Relaxed structures: I-42d CuAlS2(110) on P-3m1 Mg3Nb6O11(11-20)

2 cells of CuAlS2(110) on 1 of Mg3Nb6O11(11-20), with [1-10] along [0001]; the film is strained by +0.0% and −0.2% in the plane and +0.1% along its normal. The learned potential PET-MAD placed the film on the substrate, for up to three pairs of terminations. DFT then relaxed up to 6 Å on each side of the interface, with the rest of the substrate held and the rest of the film rigid, and the same atoms of each slab alone.

The interface (20 Al, 20 Cu, 24 Mg, 48 Nb, 88 O and 40 S atoms), relaxed in r2SCAN+rVV10:
240
Lattice="7.4452 0 0 0 10.4464 0 0 0 56" pbc="T T F"
O 3.658 7.537 6.678
O 6.108 5.948 6.902
Nb 2.503 5.977 6.913
O 1.209 4.414 6.962
Nb 4.928 4.416 6.988
Nb 4.832 6.92 8.133
O 1.42 1.797 8.308
O 6.13 3.493 8.296
Nb 2.464 3.58 8.271
Mg 7.411 5.221 8.318
O 1.257 6.822 8.28
O 6.076 8.611 8.385
O 3.76 0.022 8.466
Mg 7.008 1.827 8.57
Mg 0.495 8.549 8.552
O 1.292 4.392 9.727
Nb 4.828 4.425 9.665
Nb 2.607 6.022 9.675
O 6.141 6.022 9.674
Nb 2.61 0.809 9.808
O 3.705 2.615 9.823
O 3.736 7.825 9.774
Nb 4.866 9.627 9.826
O 6.185 0.785 9.929
O 1.282 9.648 9.9
O 1.264 1.629 11.312
Nb 4.85 1.601 11.319
O 6.044 3.484 11.284
O 3.733 5.238 11.294
Mg 6.85 6.945 11.294
O 1.388 6.967 11.273
Nb 2.601 8.847 11.316
O 6.181 8.809 11.331
Mg 0.005 10.434 11.342
Mg 0.564 3.468 11.351
Nb 2.581 0.807 12.704
O 6.161 0.816 12.719
O 1.284 9.631 12.719
Nb 4.864 9.64 12.704
O 3.723 2.612 12.814
O 3.723 7.835 12.814
O 1.284 4.408 12.909
Nb 4.864 4.416 12.925
Nb 2.581 6.03 12.925
O 6.161 6.039 12.909
O 3.723 0 14.322
O 1.393 1.741 14.322
Mg 6.878 1.741 14.322
Nb 2.581 3.61 14.322
O 6.161 3.592 14.322
Mg 0 5.223 14.322
Nb 4.864 6.837 14.322
O 1.284 6.854 14.322
Mg 0.567 8.705 14.322
O 6.053 8.705 14.322
O 1.284 4.408 15.734
Nb 4.864 4.416 15.719
Nb 2.581 6.03 15.719
O 6.161 6.039 15.734
O 3.723 2.612 15.83
O 3.723 7.835 15.83
Nb 2.581 0.807 15.94
O 6.161 0.816 15.925
O 1.284 9.631 15.925
Nb 4.864 9.64 15.94
Mg 0 0 17.338
O 1.284 1.631 17.338
Nb 4.864 1.614 17.338
Mg 0.567 3.482 17.338
O 6.053 3.482 17.338
O 3.723 5.223 17.338
O 1.393 6.964 17.338
Mg 6.878 6.964 17.338
Nb 2.581 8.833 17.338
O 6.161 8.815 17.338
Nb 2.581 0.807 18.735
Nb 4.864 9.64 18.735
O 6.161 0.816 18.75
O 3.723 2.612 18.845
O 3.723 7.835 18.845
O 1.284 9.631 18.75
O 1.284 4.408 18.941
O 6.161 6.039 18.941
Nb 4.864 4.416 18.956
Nb 2.581 6.03 18.956
O 3.723 0 20.353
O 1.393 1.741 20.353
Mg 6.878 1.741 20.353
Nb 2.581 3.61 20.353
O 6.161 3.592 20.353
Mg 0 5.223 20.353
Nb 4.864 6.837 20.353
O 1.284 6.854 20.353
Mg 0.567 8.705 20.353
O 6.053 8.705 20.353
O 1.284 4.408 21.766
Nb 4.864 4.416 21.751
Nb 2.581 6.03 21.751
O 6.161 6.039 21.766
O 3.723 2.612 21.861
O 3.723 7.835 21.861
Nb 2.581 0.807 21.971
O 6.161 0.816 21.956
O 1.284 9.631 21.956
Nb 4.864 9.64 21.971
Mg 0 0 23.369
O 1.284 1.631 23.369
Nb 4.864 1.614 23.369
Mg 0.567 3.482 23.369
O 6.053 3.482 23.369
O 3.723 5.223 23.369
O 1.393 6.964 23.369
Mg 6.878 6.964 23.369
Nb 2.581 8.833 23.369
O 6.161 8.815 23.369
Nb 2.581 0.807 24.766
O 6.161 0.816 24.781
O 1.284 9.631 24.781
Nb 4.864 9.64 24.766
O 3.723 2.612 24.877
O 3.723 7.835 24.877
O 1.284 4.408 24.972
Nb 4.864 4.416 24.987
Nb 2.581 6.03 24.987
O 6.161 6.039 24.972
O 6.184 3.602 26.315
Mg 0.554 8.658 26.325
O 1.415 1.741 26.395
Mg 6.886 1.77 26.37
Nb 2.584 3.625 26.388
Mg 0.012 5.216 26.4
O 1.286 6.845 26.404
Nb 4.869 6.815 26.378
O 6.045 8.674 26.369
O 3.716 10.417 26.373
O 3.72 2.578 27.842
Nb 4.871 4.409 27.837
O 6.211 6.029 27.828
O 6.196 0.693 27.892
O 1.296 4.393 27.871
Nb 2.647 5.968 27.873
O 3.696 7.813 27.893
O 1.294 9.616 27.932
Nb 2.614 0.806 27.968
Nb 4.853 9.575 27.96
O 6.102 3.252 29.066
Mg 0.007 0.019 29.311
Nb 4.914 1.59 29.29
O 3.812 5.241 29.266
Nb 2.5 8.804 29.289
O 1.343 1.621 29.413
Mg 0.507 3.419 29.43
O 6.125 8.685 29.373
Mg 6.897 6.864 29.464
O 1.179 7.178 30.353
O 6.161 0.788 30.64
Nb 2.636 0.771 30.739
O 1.239 9.671 30.663
Nb 5.005 9.669 30.745
O 3.964 2.272 30.991
S 6.683 4.409 31.837
Al 1.177 8.186 31.836
Al 4.766 3.26 32.207
S 2.955 4.567 32.322
S 3.186 9.284 32.51
S 6.691 9.133 32.626
Cu 1.028 3.434 32.737
Cu 4.849 8.05 33.096
S 4.963 1.753 34.016
Cu 6.972 5.329 33.956
S 1.174 6.951 33.993
S 1.179 1.607 34.088
Al 6.723 0.346 34.169
Cu 3.145 0.401 34.258
Al 2.909 5.576 34.271
S 4.97 6.484 34.528
Al 1.192 2.867 36.034
Cu 4.919 2.903 36.025
S 6.828 4.196 36.039
Cu 1.148 8.113 35.97
S 6.747 9.498 36.038
S 3.001 4.178 36.062
Al 4.944 8.136 36.083
S 3.071 9.427 36.076
Al 3.057 0.29 37.917
Cu 6.77 0.287 37.925
S 1.212 1.589 37.891
S 4.892 1.605 37.941
Cu 3.048 5.51 37.925
Al 6.78 5.513 37.917
S 1.169 6.828 37.941
S 4.935 6.812 37.891
Cu 1.186 2.897 39.779
Al 4.918 2.901 39.79
S 3.074 4.201 39.816
S 6.753 4.216 39.766
Al 1.195 8.124 39.79
Cu 4.909 8.121 39.779
S 3.031 9.44 39.766
S 6.797 9.425 39.816
S 4.935 1.589 41.626
S 1.212 6.812 41.626
Cu 3.048 0.287 41.66
Al 6.78 0.29 41.652
S 1.169 1.605 41.676
Al 3.057 5.513 41.652
Cu 6.77 5.51 41.66
S 4.892 6.828 41.676
Al 1.195 2.901 43.525
Cu 4.909 2.897 43.514
S 3.031 4.216 43.501
Cu 1.186 8.121 43.514
Al 4.918 8.124 43.525
S 6.753 9.44 43.501
S 6.797 4.201 43.551
S 3.074 9.425 43.551
Al 3.075 0.271 45.394
Cu 6.764 0.288 45.44
S 1.221 1.573 45.367
S 4.892 1.609 45.394
Cu 3.041 5.511 45.44
Al 6.798 5.494 45.394
S 1.169 6.832 45.394
S 4.944 6.796 45.367
S 6.785 4.134 47.191
S 3.063 9.357 47.191
Al 4.871 2.921 47.262
S 2.978 4.141 47.281
Al 1.149 8.144 47.262
S 6.701 9.364 47.281
Cu 1.112 2.599 47.444
Cu 4.834 7.823 47.444
Al 6.91 0.747 48.542
Al 3.187 5.971 48.542
Cu 2.979 0.66 48.559
Cu 6.702 5.883 48.559
S 4.956 1.645 49.091
S 1.233 6.868 49.091
S 1.206 1.591 49.47
S 4.928 6.814 49.47

The strained slab of I-42d CuAlS2(110) alone (20 Al, 20 Cu and 40 S atoms), relaxed in r2SCAN+rVV10:
80
Lattice="7.4452 0 0 0 10.4464 0 0 0 30.72" pbc="T T F"
S 6.783 4.246 6.598
S 3.06 9.469 6.599
S 3.079 4.28 6.962
S 6.802 9.504 6.962
Cu 1.103 3.284 7.486
Al 5.037 3.378 7.51
Cu 4.825 8.507 7.486
Al 1.314 8.601 7.51
Cu 2.975 0.044 8.622
Cu 6.697 5.268 8.622
Al 6.721 0.323 8.803
S 4.833 1.556 8.79
Al 2.998 5.546 8.803
S 1.11 6.779 8.79
S 1.182 1.55 8.882
S 4.905 6.774 8.882
Cu 4.88 2.916 10.647
Cu 1.157 8.139 10.647
Al 1.191 2.907 10.688
S 3.008 4.245 10.676
S 6.787 4.213 10.706
Al 4.914 8.13 10.688
S 3.064 9.436 10.706
S 6.73 9.468 10.676
S 1.191 1.609 12.53
S 4.913 6.832 12.53
Al 3.035 0.31 12.556
Cu 6.749 0.306 12.564
S 4.87 1.625 12.58
Cu 3.026 5.53 12.564
Al 6.758 5.533 12.556
S 1.147 6.848 12.58
Cu 1.164 2.917 14.418
Al 4.896 2.921 14.429
S 6.731 4.236 14.404
Al 1.174 8.144 14.429
Cu 4.887 8.14 14.418
S 3.009 9.459 14.404
S 3.052 4.221 14.454
S 6.775 9.444 14.454
Cu 3.026 0.306 16.299
Al 6.758 0.31 16.291
S 1.147 1.625 16.315
S 4.913 1.609 16.265
Al 3.035 5.533 16.291
Cu 6.749 5.53 16.299
S 1.191 6.832 16.265
S 4.87 6.848 16.315
S 3.009 4.236 18.14
S 6.731 9.459 18.14
Al 1.174 2.921 18.164
Cu 4.887 2.917 18.152
S 6.775 4.221 18.189
Cu 1.164 8.14 18.152
Al 4.896 8.144 18.164
S 3.052 9.444 18.189
Al 3.053 0.291 20.032
S 1.2 1.593 20.006
S 4.87 1.629 20.032
Al 6.776 5.514 20.032
S 4.922 6.816 20.006
S 1.147 6.852 20.032
Cu 6.742 0.308 20.078
Cu 3.019 5.531 20.078
S 6.763 4.153 21.83
S 3.041 9.377 21.83
Al 4.849 2.94 21.9
S 2.957 4.16 21.92
Al 1.127 8.164 21.9
S 6.679 9.384 21.92
Cu 1.09 2.619 22.083
Cu 4.813 7.842 22.083
Cu 2.958 0.679 23.198
Al 6.888 0.767 23.181
Cu 6.68 5.903 23.198
Al 3.165 5.99 23.181
S 4.934 1.665 23.73
S 1.211 6.888 23.73
S 1.184 1.611 24.108
S 4.907 6.834 24.108

The interface (20 Al, 20 Cu, 24 Mg, 48 Nb, 88 O and 40 S atoms), relaxed in r2SCAN+rVV10:
240
Lattice="7.4452 0 0 0 10.4464 0 0 0 56" pbc="T T F"
O 3.36 2.787 6.604
O 1.519 9.88 6.636
O 5.851 6.064 6.826
Nb 2.561 0.895 7.032
Nb 4.476 4.547 7.036
O 1.063 1.83 8.015
O 6.064 3.672 8.038
Mg 0.649 8.715 8.004
Mg 7.358 5.335 8.12
O 1.22 6.824 8.133
O 3.892 0.141 8.196
Mg 6.628 1.854 8.282
Nb 5.04 6.979 8.349
O 6.133 8.717 8.255
Nb 2.539 3.366 8.436
O 1.142 4.41 9.446
Nb 2.537 6.091 9.355
Nb 4.819 4.478 9.646
O 3.629 7.898 9.568
Nb 2.508 0.838 9.744
O 6.176 6.076 9.663
O 1.285 9.654 9.743
O 6.153 0.839 9.817
O 3.724 2.655 9.844
Nb 4.882 9.645 9.751
O 1.466 6.941 11.12
O 1.283 1.658 11.182
Mg 0.563 3.521 11.194
O 6.056 3.477 11.18
O 3.673 5.275 11.184
Mg 6.956 7.014 11.249
O 6.172 8.821 11.199
Nb 2.594 8.85 11.177
Mg 0.002 10.436 11.196
Nb 4.865 1.597 11.255
Nb 2.581 0.807 12.594
O 6.161 0.816 12.609
O 1.284 9.631 12.609
Nb 4.864 9.64 12.594
O 3.723 2.612 12.704
O 3.723 7.835 12.704
O 1.284 4.408 12.799
Nb 4.864 4.416 12.814
Nb 2.581 6.03 12.814
O 6.161 6.039 12.799
O 3.723 0 14.212
O 1.393 1.741 14.212
Mg 6.878 1.741 14.212
Nb 2.581 3.61 14.212
O 6.161 3.592 14.212
Mg 0 5.223 14.212
Nb 4.864 6.837 14.212
O 1.284 6.854 14.212
Mg 0.567 8.705 14.212
O 6.053 8.705 14.212
O 1.284 4.408 15.624
Nb 4.864 4.416 15.609
Nb 2.581 6.03 15.609
O 6.161 6.039 15.624
O 3.723 2.612 15.72
O 3.723 7.835 15.72
Nb 2.581 0.807 15.83
O 6.161 0.816 15.815
O 1.284 9.631 15.815
Nb 4.864 9.64 15.83
Mg 0 0 17.227
O 1.284 1.631 17.227
Nb 4.864 1.614 17.227
Mg 0.567 3.482 17.227
O 6.053 3.482 17.227
O 3.723 5.223 17.227
O 1.393 6.964 17.227
Mg 6.878 6.964 17.227
Nb 2.581 8.833 17.227
O 6.161 8.815 17.227
Nb 2.581 0.807 18.625
O 6.161 0.816 18.64
O 1.284 9.631 18.64
Nb 4.864 9.64 18.625
O 3.723 2.612 18.735
O 3.723 7.835 18.735
O 1.284 4.408 18.831
Nb 4.864 4.416 18.846
Nb 2.581 6.03 18.846
O 6.161 6.039 18.831
O 3.723 0 20.243
O 1.393 1.741 20.243
Mg 6.878 1.741 20.243
Nb 2.581 3.61 20.243
O 6.161 3.592 20.243
Mg 0 5.223 20.243
Nb 4.864 6.837 20.243
O 1.284 6.854 20.243
Mg 0.567 8.705 20.243
O 6.053 8.705 20.243
Nb 4.864 4.416 21.64
Nb 2.581 6.03 21.64
O 1.284 4.408 21.655
O 6.161 6.039 21.655
O 6.161 0.816 21.846
O 3.723 2.612 21.751
O 3.723 7.835 21.751
O 1.284 9.631 21.846
Nb 2.581 0.807 21.861
Nb 4.864 9.64 21.861
Mg 0 0 23.259
O 1.284 1.631 23.259
Nb 4.864 1.614 23.259
Mg 0.567 3.482 23.259
O 6.053 3.482 23.259
O 3.723 5.223 23.259
O 1.393 6.964 23.259
Mg 6.878 6.964 23.259
Nb 2.581 8.833 23.259
O 6.161 8.815 23.259
Nb 2.581 0.807 24.656
O 6.161 0.816 24.671
O 1.284 9.631 24.671
Nb 4.864 9.64 24.656
O 3.723 2.612 24.766
O 3.723 7.835 24.766
O 1.284 4.408 24.862
Nb 4.864 4.416 24.877
Nb 2.581 6.03 24.877
O 6.161 6.039 24.862
Mg 6.924 1.778 26.209
Mg 0.541 8.712 26.242
O 1.433 1.694 26.309
Nb 2.569 3.614 26.257
O 6.157 3.594 26.29
Mg 7.433 5.231 26.293
Nb 4.86 6.825 26.255
O 1.248 6.87 26.262
O 6.037 8.7 26.311
O 3.694 10.435 26.276
Nb 2.578 6.034 27.633
O 1.286 4.403 27.69
Nb 4.862 4.477 27.73
O 6.178 6.105 27.745
O 6.176 0.809 27.79
O 3.623 2.651 27.818
O 3.772 7.807 27.825
Nb 4.83 9.663 27.887
Nb 2.53 0.785 28.006
O 1.146 9.545 28.003
Nb 4.97 1.782 29.01
Nb 2.594 8.767 29.122
O 1.227 1.551 29.2
Mg 0.571 3.347 29.237
O 6.076 3.507 29.216
O 3.653 5.182 29.21
Mg 6.848 7.192 29.234
Mg 7.372 0.127 29.361
O 1.354 6.834 29.381
O 6.065 8.988 29.556
O 6.069 1.165 30.591
Nb 2.285 5.574 30.633
Nb 4.497 10.109 30.593
O 1.614 3.894 30.883
O 2.929 8.74 31.106
Al 6.065 1.806 32.296
S 0.596 6.602 32.275
Cu 2.118 2.596 32.373
S 4.119 6.272 32.371
S 0.634 0.854 32.483
S 3.938 1.198 32.508
Al 2.438 7.851 32.557
Cu 6.035 7.378 32.734
S 6.144 3.621 33.885
Cu 0.43 5.156 34.081
Al 4.29 4.886 34.195
S 2.325 3.802 34.305
S 6.104 8.967 34.339
Cu 4.267 10.335 34.314
Al 0.579 10.214 34.395
S 2.439 8.955 34.476
Cu 6.119 2.545 35.958
S 4.309 6.227 36.045
Al 2.363 2.442 36.114
S 0.474 6.292 36.121
S 0.51 1.155 36.159
S 4.243 1.194 36.199
Cu 2.411 7.487 36.232
Al 6.088 7.604 36.153
S 2.359 3.726 37.967
S 6.125 3.709 38.017
Al 0.514 5.025 37.993
Cu 4.246 5.028 38.001
S 2.403 8.933 38.017
S 6.082 8.949 37.967
Al 4.237 10.248 37.993
Cu 0.524 10.251 38.001
S 4.263 1.099 39.841
S 0.541 6.322 39.841
S 0.497 1.113 39.891
Cu 2.385 2.417 39.855
Al 6.099 2.413 39.866
S 4.22 6.337 39.891
Al 2.376 7.637 39.866
Cu 6.108 7.64 39.855
S 6.082 3.726 41.702
Cu 0.524 5.028 41.736
Al 4.237 5.025 41.728
S 2.359 8.949 41.702
Al 0.514 10.248 41.728
Cu 4.246 10.251 41.736
S 2.403 3.709 41.752
S 6.125 8.933 41.752
S 0.541 1.099 43.577
S 4.22 1.113 43.626
Al 2.376 2.413 43.601
Cu 6.108 2.417 43.59
S 0.497 6.337 43.626
S 4.263 6.322 43.577
Cu 2.385 7.64 43.59
Al 6.099 7.637 43.601
S 2.35 3.742 45.443
S 6.073 8.965 45.443
S 6.125 3.706 45.469
Al 0.496 5.043 45.469
Cu 4.253 5.027 45.515
S 2.403 8.929 45.469
Cu 0.53 10.25 45.515
Al 4.219 10.267 45.469
S 4.232 1.181 47.267
Al 6.146 2.394 47.337
S 0.509 6.404 47.267
Al 2.423 7.617 47.337
S 0.593 1.174 47.357
S 4.316 6.397 47.357
Cu 2.46 2.715 47.52
Cu 6.182 7.939 47.52
Al 4.107 4.567 48.618
Cu 0.592 4.655 48.635
Al 0.384 9.791 48.618
Cu 4.315 9.878 48.635
S 6.061 3.67 49.167
S 2.339 8.893 49.167
S 2.366 3.724 49.546
S 6.088 8.947 49.546
